Relaxed structures from a DFT study of SiI2OCH3 adsorbed on Si-terminated ZrSi2(021) (axes c < a < b)

They can include metastable forms and reference structures, such as a clean host or a free molecule. Learned potentials proposed many of the starting structures, and made any amorphous part.

A slab (CH3I2OSi37Zr18), relaxed in rev-vdW-DF2 with the first 30 atoms held:
62
Lattice="9.9472 0 0 -3.7619 9.2084 0 0 0 25" pbc="T T F"
Si 2.498 0.55 6
Si 4.559 3.619 6
Si 6.621 6.689 6
Si 7.399 1.712 6.352
Si -0.487 4.781 6.352
Si 1.575 7.851 6.352
Zr 9.669 0.187 7.045
Zr 1.783 3.256 7.045
Zr 3.845 6.326 7.045
Zr 4.782 1.242 7.301
Zr 6.844 4.311 7.301
Zr -1.041 7.381 7.301
Si -0.833 2.787 7.994
Si 1.229 5.856 7.994
Si 3.291 8.926 7.994
Si 2.007 0.879 8.345
Si 4.068 3.949 8.345
Si 6.13 7.018 8.345
Si 5.917 2.707 9.291
Si -1.969 5.777 9.291
Si 0.093 8.846 9.291
Si 8.756 0.8 9.642
Si 0.871 3.869 9.642
Si 2.932 6.939 9.642
Zr 3.141 2.345 10.335
Zr 5.202 5.414 10.335
Zr -2.683 8.484 10.335
Zr 6.14 0.33 10.591
Zr 8.202 3.4 10.591
Zr 0.316 6.469 10.591
Si 0.502 1.89 11.316
Si 2.577 4.96 11.269
Si 4.63 8.017 11.27
Si -0.396 9.174 11.63
Si 5.42 3.056 11.653
Si -2.48 6.105 11.653
Si 7.263 1.825 12.585
Si -0.643 4.865 12.585
Si 1.415 7.958 12.589
Si 2.273 2.976 13.022
Si 4.319 6.009 12.966
Si -3.596 9.049 13.022
Zr 4.595 1.387 13.593
Zr 6.625 4.458 13.648
Zr -1.247 7.499 13.594
Zr 1.678 5.568 13.86
Zr 3.728 8.619 13.862
Zr -0.397 2.496 13.985
Si 1.958 0.912 14.312
Si 3.92 4.118 14.525
Si 5.918 7.093 14.527
Si 6.974 1.939 14.909
Si -0.858 5.086 14.91
Si 1.186 8.112 14.928
O -0.002 2.219 16.365
Si 1.403 1.292 16.516
H 8.172 2.783 17.269
C -0.701 2.795 17.496
H -0.356 3.83 17.637
I 3.027 2.594 17.884
I -2.914 8.502 17.896
H -0.501 2.198 18.397

A slab (CH3I2OSi37Zr18), relaxed in rev-vdW-DF2 with the first 30 atoms held:
62
Lattice="9.9472 0 0 -3.7619 9.2084 0 0 0 25" pbc="T T F"
Si 2.498 0.55 6
Si 4.559 3.619 6
Si 6.621 6.689 6
Si 7.399 1.712 6.352
Si -0.487 4.781 6.352
Si 1.575 7.851 6.352
Zr 9.669 0.187 7.045
Zr 1.783 3.256 7.045
Zr 3.845 6.326 7.045
Zr 4.782 1.242 7.301
Zr 6.844 4.311 7.301
Zr -1.041 7.381 7.301
Si -0.833 2.787 7.994
Si 1.229 5.856 7.994
Si 3.291 8.926 7.994
Si 2.007 0.879 8.345
Si 4.068 3.949 8.345
Si 6.13 7.018 8.345
Si 5.917 2.707 9.291
Si -1.969 5.777 9.291
Si 0.093 8.846 9.291
Si 8.756 0.8 9.642
Si 0.871 3.869 9.642
Si 2.932 6.939 9.642
Zr 3.141 2.345 10.335
Zr 5.202 5.414 10.335
Zr -2.683 8.484 10.335
Zr 6.14 0.33 10.591
Zr 8.202 3.4 10.591
Zr 0.316 6.469 10.591
Si 0.494 1.881 11.292
Si 2.57 4.968 11.259
Si 4.635 8.036 11.27
Si 5.454 3.037 11.648
Si -2.453 6.108 11.646
Si -0.382 9.149 11.626
Si 7.287 1.807 12.583
Si -0.609 4.862 12.566
Si 1.437 7.922 12.584
Si 2.207 2.929 12.947
Si 4.375 6.078 13.015
Si -3.614 9.028 13.009
Zr 4.62 1.336 13.574
Zr 6.692 4.463 13.638
Zr -1.245 7.497 13.621
Zr 1.695 5.533 13.834
Zr -0.393 2.49 13.941
Zr 3.729 8.621 13.866
Si 4.061 3.96 14.166
Si 1.993 0.921 14.31
Si 5.973 7.142 14.593
Si 6.991 1.937 14.915
Si -0.851 5.071 14.886
Si 1.196 8.083 14.929
Si 1.69 1.898 16.352
O 0.053 2.28 16.394
I 2.714 4.463 16.596
H 8.21 2.619 17.354
C -0.672 2.832 17.516
H -0.516 3.921 17.552
H -0.323 2.359 18.444
I 2.362 0.851 18.508

A slab (CH3I2OSi37Zr18), relaxed in rev-vdW-DF2 with the first 30 atoms held:
62
Lattice="9.9472 0 0 -3.7619 9.2084 0 0 0 25" pbc="T T F"
Si 2.498 0.55 6
Si 4.559 3.619 6
Si 6.621 6.689 6
Si 7.399 1.712 6.352
Si -0.487 4.781 6.352
Si 1.575 7.851 6.352
Zr 9.669 0.187 7.045
Zr 1.783 3.256 7.045
Zr 3.845 6.326 7.045
Zr 4.782 1.242 7.301
Zr 6.844 4.311 7.301
Zr -1.041 7.381 7.301
Si -0.833 2.787 7.994
Si 1.229 5.856 7.994
Si 3.291 8.926 7.994
Si 2.007 0.879 8.345
Si 4.068 3.949 8.345
Si 6.13 7.018 8.345
Si 5.917 2.707 9.291
Si -1.969 5.777 9.291
Si 0.093 8.846 9.291
Si 8.756 0.8 9.642
Si 0.871 3.869 9.642
Si 2.932 6.939 9.642
Zr 3.141 2.345 10.335
Zr 5.202 5.414 10.335
Zr -2.683 8.484 10.335
Zr 6.14 0.33 10.591
Zr 8.202 3.4 10.591
Zr 0.316 6.469 10.591
Si 0.513 1.886 11.263
Si 2.575 4.966 11.251
Si 4.625 8.018 11.252
Si 5.382 3.05 11.681
Si -2.492 6.139 11.676
Si -0.41 9.186 11.679
Si 7.214 1.83 12.578
Si -0.674 4.91 12.585
Si 1.405 7.967 12.583
Si 4.301 6.018 12.943
Si 2.308 3.014 12.983
Si -3.629 9.001 12.999
Zr 4.585 1.384 13.749
Zr 6.608 4.468 13.655
Zr -1.255 7.505 13.731
Zr -0.405 2.501 13.772
Zr 1.664 5.556 13.847
Zr 3.729 8.632 13.861
Si 1.841 1.007 14.204
Si 3.927 4.18 14.536
Si 5.871 7.067 14.537
Si 7.088 1.976 14.913
Si -0.852 4.972 14.926
Si 1.245 8.052 14.921
Si 2.339 1.155 16.427
O 3.954 1.595 16.389
I -1.589 7.881 17.048
H 5.437 2.646 17.363
C 4.833 1.742 17.524
H 5.486 0.859 17.586
I 1.194 2.458 18.202
H 4.247 1.85 18.448

A slab (CH3I2OSi37Zr18), relaxed in rev-vdW-DF2 with the first 30 atoms held:
62
Lattice="9.9472 0 0 -3.7619 9.2084 0 0 0 25" pbc="T T F"
Si 2.498 0.55 6
Si 4.559 3.619 6
Si 6.621 6.689 6
Si 7.399 1.712 6.352
Si -0.487 4.781 6.352
Si 1.575 7.851 6.352
Zr 9.669 0.187 7.045
Zr 1.783 3.256 7.045
Zr 3.845 6.326 7.045
Zr 4.782 1.242 7.301
Zr 6.844 4.311 7.301
Zr -1.041 7.381 7.301
Si -0.833 2.787 7.994
Si 1.229 5.856 7.994
Si 3.291 8.926 7.994
Si 2.007 0.879 8.345
Si 4.068 3.949 8.345
Si 6.13 7.018 8.345
Si 5.917 2.707 9.291
Si -1.969 5.777 9.291
Si 0.093 8.846 9.291
Si 8.756 0.8 9.642
Si 0.871 3.869 9.642
Si 2.932 6.939 9.642
Zr 3.141 2.345 10.335
Zr 5.202 5.414 10.335
Zr -2.683 8.484 10.335
Zr 6.14 0.33 10.591
Zr 8.202 3.4 10.591
Zr 0.316 6.469 10.591
Si 0.5 1.877 11.251
Si 2.572 4.951 11.262
Si 4.635 8.033 11.252
Si 3.336 0.004 11.682
Si 5.412 3.044 11.68
Si -2.501 6.124 11.676
Si 7.227 1.825 12.582
Si -0.677 4.906 12.585
Si 1.396 7.977 12.578
Si -3.583 9.09 12.943
Si 2.206 2.862 12.983
Si 4.366 6.095 12.999
Zr 4.576 1.371 13.75
Zr 6.649 4.463 13.732
Zr -1.275 7.54 13.655
Zr -0.391 2.498 13.847
Zr 1.655 5.568 13.772
Zr 3.728 8.631 13.861
Si 3.888 4.053 14.204
Si 1.739 0.923 14.536
Si 5.987 7.239 14.537
Si 7.088 1.941 14.921
Si -0.801 5.048 14.926
Si 1.213 8.039 14.913
O 4.142 1.874 16.391
Si 3.938 3.535 16.427
I 6.173 4.628 17.046
H 3.735 0.103 17.366
C 4.34 1.005 17.527
H 5.406 0.739 17.589
I 2.298 4.106 18.198
H 4.017 1.507 18.45
